Relaxed crystal structures

NaMnO4 (P21/c), relaxed in r2SCAN+rVV10:
{"group": "P2_1/c", "cell": {"a": 5.594, "b": 8.191, "c": 8.863, "beta": 127.63}, "sites": [["Na", "4e", 0.0864, 0.0319, 0.337], ["Mn", "4e", 0.4117, 0.6865, 0.6643], ["O", "4e", 0.2119, 0.6509, 0.0913], ["O", "4e", 0.2501, 0.5538, 0.4998], ["O", "4e", 0.263, 0.2246, 0.7791], ["O", "4e", 0.4473, 0.6191, 0.8465]]}

NaReO4 (P21/c), relaxed in r2SCAN+rVV10:
{"group": "P2_1/c", "cell": {"a": 5.783, "b": 8.678, "c": 8.858, "beta": 125.96}, "sites": [["Na", "4e", 0.112, 0.0404, 0.3547], ["Re", "4e", 0.3973, 0.6906, 0.6519], ["O", "4e", 0.2034, 0.6397, 0.0901], ["O", "4e", 0.225, 0.5621, 0.4693], ["O", "4e", 0.2656, 0.2276, 0.7885], ["O", "4e", 0.4264, 0.6139, 0.8433]]}

KReO4 (P21/c), relaxed in r2SCAN+rVV10:
{"group": "P2_1/c", "cell": {"a": 6.381, "b": 8.672, "c": 9.391, "beta": 127.08}, "sites": [["K", "4e", 0.0643, 0.0369, 0.3116], ["Re", "4e", 0.4479, 0.7071, 0.7064], ["O", "4e", 0.2884, 0.6176, 0.124], ["O", "4e", 0.2746, 0.5662, 0.5465], ["O", "4e", 0.2329, 0.2186, 0.7258], ["O", "4e", 0.4501, 0.6635, 0.8875]]}

RbMnO4 (P21/c), relaxed in r2SCAN+rVV10:
{"group": "P2_1/c", "cell": {"a": 5.886, "b": 9.235, "c": 9.587, "beta": 128.72}, "sites": [["Rb", "4e", 0.0668, 0.0398, 0.2887], ["Mn", "4e", 0.4501, 0.7284, 0.7244], ["O", "4e", 0.3441, 0.6147, 0.1349], ["O", "4e", 0.2359, 0.6078, 0.583], ["O", "4e", 0.2273, 0.2006, 0.7067], ["O", "4e", 0.4434, 0.7208, 0.8886]]}

LiTcO4 (P21/c), relaxed in r2SCAN+rVV10:
{"group": "P2_1/c", "cell": {"a": 5.208, "b": 8.459, "c": 8.157, "beta": 116.85}, "sites": [["Li", "4e", 0.0976, 0.0374, 0.348], ["Tc", "4e", 0.3493, 0.6978, 0.5839], ["O", "4e", 0.1252, 0.6408, 0.0295], ["O", "4e", 0.2271, 0.5737, 0.3983], ["O", "4e", 0.3091, 0.2611, 0.8576], ["O", "4e", 0.3453, 0.6007, 0.7672]]}

KMnO4 (P21/c), relaxed in r2SCAN+rVV10:
{"group": "P2_1/c", "cell": {"a": 5.572, "b": 9.239, "c": 9.275, "beta": 127.25}, "sites": [["K", "4e", 0.0803, 0.0346, 0.2937], ["Mn", "4e", 0.4501, 0.7231, 0.713], ["O", "4e", 0.3315, 0.6165, 0.137], ["O", "4e", 0.2236, 0.6071, 0.5652], ["O", "4e", 0.2231, 0.2025, 0.7364], ["O", "4e", 0.4658, 0.6994, 0.8892]]}

NaTcO4 (P21/c), relaxed in r2SCAN+rVV10:
{"group": "P2_1/c", "cell": {"a": 5.771, "b": 8.564, "c": 8.883, "beta": 126.38}, "sites": [["Na", "4e", 0.1048, 0.0384, 0.3495], ["Tc", "4e", 0.4036, 0.6905, 0.6578], ["O", "4e", 0.2098, 0.6387, 0.0933], ["O", "4e", 0.2309, 0.5601, 0.4781], ["O", "4e", 0.2596, 0.2258, 0.7822], ["O", "4e", 0.4315, 0.6166, 0.8481]]}

KTcO4 (P21/c), relaxed in r2SCAN+rVV10:
{"group": "P2_1/c", "cell": {"a": 6.287, "b": 8.752, "c": 9.395, "beta": 127.15}, "sites": [["K", "4e", 0.0665, 0.0377, 0.311], ["Tc", "4e", 0.4473, 0.7075, 0.7062], ["O", "4e", 0.2907, 0.6193, 0.1236], ["O", "4e", 0.2703, 0.5691, 0.5484], ["O", "4e", 0.2318, 0.2156, 0.7275], ["O", "4e", 0.4503, 0.6667, 0.8864]]}

LiMnO4 (P21/c), relaxed in r2SCAN+rVV10:
{"group": "P2_1/c", "cell": {"a": 5.265, "b": 8.094, "c": 7.971, "beta": 124.84}, "sites": [["Li", "4e", 0.1487, 0.0522, 0.3771], ["Mn", "4e", 0.3602, 0.6861, 0.6278], ["O", "4e", 0.152, 0.6509, 0.0711], ["O", "4e", 0.1959, 0.5648, 0.4375], ["O", "4e", 0.3099, 0.2367, 0.818], ["O", "4e", 0.4034, 0.5958, 0.8219]]}

LiMnO4 (P21/c), no spin, relaxed in r2SCAN+rVV10:
{"group": "P2_1/c", "cell": {"a": 5.267, "b": 8.088, "c": 7.975, "beta": 124.83}, "sites": [["Li", "4e", 0.1484, 0.0521, 0.377], ["Mn", "4e", 0.36, 0.6861, 0.6277], ["O", "4e", 0.152, 0.6508, 0.0711], ["O", "4e", 0.1961, 0.5647, 0.4375], ["O", "4e", 0.3101, 0.2368, 0.8179], ["O", "4e", 0.403, 0.5959, 0.8216]]}

KMnO4 (P21/c), no spin, relaxed in r2SCAN+rVV10:
{"group": "P2_1/c", "cell": {"a": 6.644, "b": 7.509, "c": 9.472, "beta": 131.22}, "sites": [["K", "4e", 0.0791, 0.1316, 0.3505], ["Mn", "4e", 0.3842, 0.6282, 0.6532], ["O", "4e", 0.229, 0.6953, 0.0367], ["O", "4e", 0.258, 0.4631, 0.5129], ["O", "4e", 0.3065, 0.1464, 0.7428], ["O", "4e", 0.3546, 0.6018, 0.8062]]}
